Relaxed crystal structures

Rb2HgSnS4 (C2), relaxed in r2SCAN+rVV10:
{"group": "C2", "cell": {"a": 10.294, "b": 8.322, "c": 7.216, "beta": 131.54}, "sites": [["Rb", "2a", 0, 0, 0], ["Rb", "2b", 0, 0.1382, 0.5], ["Hg", "2a", 0, 0.4737, 0], ["Sn", "2b", 0, 0.6509, 0.5], ["S", "4c", 0.1576, 0.4751, 0.4329], ["S", "4c", 0.2068, 0.785, 0.8823]]}

SrAg2SnS4 (I222), relaxed in r2SCAN+rVV10:
{"group": "I222", "cell": {"a": 6.892, "b": 7.035, "c": 7.742}, "sites": [["Ag", "4i", 0, 0, 0.3072], ["Sr", "2b", 0.5, 0, 0], ["Sn", "2d", 0, 0.5, 0], ["S", "8k", 0.2022, 0.3021, 0.823]]}
